Relaxed structures: P6/mmm HfB2(0001) on P63/mmc BaNiO3(10-10)

6 cells of HfB2(0001) on 2 of BaNiO3(10-10), with [1-100] along [1-210]; the film is strained by +3.5% and +1.4% in the plane and −0.8% along its normal. The learned potential PET-MAD placed the film on the substrate, for up to three pairs of terminations. DFT then relaxed up to 6 Å on each side of the interface, with the rest of the substrate held and the rest of the film rigid, and the same atoms of each slab alone.

The interface (48 B, 20 Ba, 24 Hf, 20 Ni and 60 O atoms), relaxed in r2SCAN+rVV10:
172
Lattice="0 5.6156 0 -9.5271 0 0 0 0 50.4" pbc="T T F"
O -5.953 0.001 6.878
O -1.189 0.001 6.878
Ba -5.957 2.812 6.886
Ba -1.194 2.812 6.886
O -8.333 1.274 7.607
O -3.569 1.274 7.607
O -8.333 4.341 7.608
O -3.57 4.341 7.608
Ni -9.518 0.002 8.289
Ni -7.149 0.001 8.29
Ni -4.755 0.002 8.289
Ni -2.386 0.001 8.29
O -5.951 1.259 9.02
O -1.187 1.259 9.02
O -5.951 4.358 9.02
O -1.188 4.358 9.02
O -8.332 0.002 9.757
O -3.568 0.002 9.757
Ba -8.339 2.808 9.997
Ba -3.576 2.808 9.997
Ba -5.954 0 11.593
Ba -1.191 0 11.593
O -5.954 2.808 11.772
O -1.191 2.808 11.772
O -8.336 1.559 12.493
O -3.573 1.559 12.493
O -8.336 4.057 12.493
O -3.573 4.057 12.493
Ni -7.145 2.808 13.214
Ni -4.763 2.808 13.214
Ni -2.382 2.808 13.214
Ni 0 2.808 13.214
O -5.954 1.559 13.935
O -1.191 1.559 13.935
O -5.954 4.057 13.935
O -1.191 4.057 13.935
O -8.336 2.808 14.656
O -3.573 2.808 14.656
Ba -8.336 0 14.836
Ba -3.573 0 14.836
Ba -5.954 2.808 16.457
Ba -1.191 2.808 16.457
O -5.954 0 16.636
O -1.191 0 16.636
O -8.336 1.249 17.357
O -3.573 1.249 17.357
O -8.336 4.367 17.357
O -3.573 4.367 17.357
Ni -7.145 0 18.078
Ni -4.763 0 18.078
Ni -2.382 0 18.078
Ni 0 0 18.078
O -5.954 1.249 18.799
O -1.191 1.249 18.799
O -5.954 4.367 18.799
O -1.191 4.367 18.799
O -8.336 0 19.52
O -3.573 0 19.52
Ba -8.336 2.808 19.699
Ba -3.573 2.808 19.699
Ba -5.954 0 21.32
Ba -1.191 0 21.32
O -5.954 2.808 21.499
O -1.191 2.808 21.499
O -8.336 1.559 22.22
O -3.573 1.559 22.22
O -8.336 4.057 22.22
O -3.573 4.057 22.22
Ni -7.145 2.808 22.941
Ni -4.763 2.808 22.941
Ni -2.382 2.808 22.941
Ni 0 2.808 22.941
O -5.954 1.559 23.662
O -1.191 1.559 23.662
O -5.954 4.057 23.662
O -1.191 4.057 23.662
O -8.336 2.808 24.383
O -3.573 2.808 24.383
Ba -8.32 5.612 24.651
Ba -3.583 5.612 24.651
Ba -5.953 2.886 26.023
Ba -1.187 2.789 26.12
O -5.954 0.204 26.345
O -1.191 5.545 26.909
O -8.046 4.194 27.003
O -3.864 4.196 27.002
O -8.541 1.289 27.16
O -3.367 1.293 27.159
Ni -7.089 0.122 27.737
Ni -4.818 0.124 27.735
Ni -9.519 0.156 28.222
Ni -2.389 0.161 28.223
Ba -8.222 3.001 28.964
Ba -3.68 3.005 28.963
O -8.152 0.209 29.521
O -3.755 0.215 29.523
O -1.191 4.807 29.505
O -5.952 4.338 30.429
O -5.954 1.315 30.519
O -1.19 2.037 30.527
Hf -1.19 0.04 31.376
Hf -7.474 0.042 31.462
Hf -4.434 0.043 31.463
Hf -5.953 2.856 31.744
Hf -9.234 2.777 31.796
Hf -2.673 2.777 31.796
B -9.139 0.945 33.312
B -2.768 0.945 33.312
B -7.538 3.82 33.343
B -4.369 3.82 33.343
B -9.133 4.722 33.306
B -2.774 4.722 33.306
B -5.954 0.948 33.413
B -7.534 1.864 33.351
B -4.373 1.864 33.35
B -1.19 1.877 33.439
B -1.19 3.804 33.361
B -5.954 4.747 33.389
Hf -7.546 0.031 35.09
Hf -4.361 0.031 35.09
Hf -1.19 0.027 35.079
Hf -9.125 2.842 35.079
Hf -5.953 2.843 35.094
Hf -2.782 2.842 35.079
B -9.129 0.972 36.792
B -5.953 0.972 36.792
B -2.778 0.972 36.792
B -7.541 1.9 36.792
B -4.365 1.9 36.792
B -1.19 1.9 36.792
B -7.541 3.779 36.792
B -4.366 3.779 36.792
B -1.19 3.779 36.792
B -9.129 4.707 36.792
B -5.953 4.707 36.792
B -2.778 4.707 36.792
Hf -7.542 0.031 38.517
Hf -4.366 0.031 38.517
Hf -1.19 0.031 38.517
Hf -9.13 2.839 38.517
Hf -5.954 2.839 38.517
Hf -2.778 2.839 38.517
B -9.129 0.97 40.22
B -5.953 0.97 40.22
B -2.777 0.97 40.22
B -7.541 1.898 40.22
B -4.365 1.898 40.22
B -1.19 1.898 40.22
B -7.541 3.778 40.22
B -4.365 3.778 40.22
B -1.189 3.778 40.22
B -9.129 4.705 40.22
B -5.953 4.705 40.22
B -2.777 4.705 40.22
Hf -7.542 0.03 41.96
Hf -4.367 0.03 41.96
Hf -1.191 0.03 41.96
Hf -9.13 2.837 41.96
Hf -5.954 2.837 41.96
Hf -2.779 2.837 41.96
B -9.128 0.974 43.521
B -5.952 0.974 43.521
B -2.776 0.974 43.521
B -7.538 1.893 43.521
B -4.362 1.893 43.521
B -1.186 1.893 43.521
B -7.54 3.782 43.521
B -4.364 3.782 43.521
B -1.189 3.782 43.521
B -9.125 4.7 43.521
B -5.95 4.7 43.521
B -2.774 4.7 43.521

The strained slab of P6/mmm HfB2(0001) alone (48 B and 24 Hf atoms), relaxed in r2SCAN+rVV10:
72
Lattice="0 5.6156 0 -9.5271 0 0 0 0 25.6" pbc="T T F"
Hf -7.542 0.031 6.902
Hf -4.366 0.031 6.902
Hf -1.19 0.031 6.902
Hf -9.13 2.839 6.902
Hf -5.954 2.839 6.902
Hf -2.778 2.839 6.902
B -9.13 0.973 8.549
B -5.954 0.973 8.549
B -2.778 0.973 8.549
B -7.542 1.896 8.549
B -4.366 1.896 8.549
B -1.19 1.896 8.549
B -7.542 3.781 8.549
B -4.366 3.781 8.549
B -1.19 3.781 8.549
B -9.13 4.704 8.549
B -5.954 4.704 8.549
B -2.778 4.704 8.549
Hf -7.542 0.031 10.274
Hf -4.366 0.031 10.274
Hf -1.19 0.031 10.274
Hf -9.13 2.839 10.274
Hf -5.954 2.839 10.274
Hf -2.778 2.839 10.274
B -9.13 0.971 11.986
B -5.954 0.971 11.986
B -2.778 0.971 11.986
B -7.542 1.899 11.986
B -4.366 1.899 11.986
B -1.19 1.899 11.986
B -7.542 3.779 11.986
B -4.366 3.779 11.986
B -1.19 3.779 11.986
B -9.13 4.707 11.986
B -5.954 4.707 11.986
B -2.778 4.707 11.986
Hf -7.542 0.03 13.71
Hf -4.366 0.03 13.71
Hf -1.191 0.03 13.71
Hf -9.13 2.838 13.71
Hf -5.954 2.838 13.71
Hf -2.779 2.838 13.71
B -9.129 0.97 15.413
B -5.953 0.97 15.413
B -2.778 0.97 15.413
B -7.542 1.897 15.413
B -4.366 1.897 15.413
B -1.19 1.897 15.413
B -7.541 3.777 15.413
B -4.366 3.777 15.413
B -1.19 3.777 15.413
B -9.129 4.705 15.413
B -5.954 4.705 15.413
B -2.778 4.705 15.413
Hf -7.543 0.029 17.153
Hf -4.367 0.029 17.153
Hf -1.191 0.029 17.153
Hf -9.131 2.837 17.153
Hf -5.955 2.837 17.153
Hf -2.779 2.837 17.153
B -9.128 0.974 18.714
B -5.953 0.974 18.714
B -2.777 0.974 18.714
B -7.538 1.892 18.714
B -4.362 1.892 18.714
B -1.187 1.892 18.714
B -7.54 3.781 18.714
B -4.365 3.781 18.714
B -1.189 3.781 18.714
B -9.126 4.7 18.714
B -5.95 4.7 18.714
B -2.775 4.7 18.714
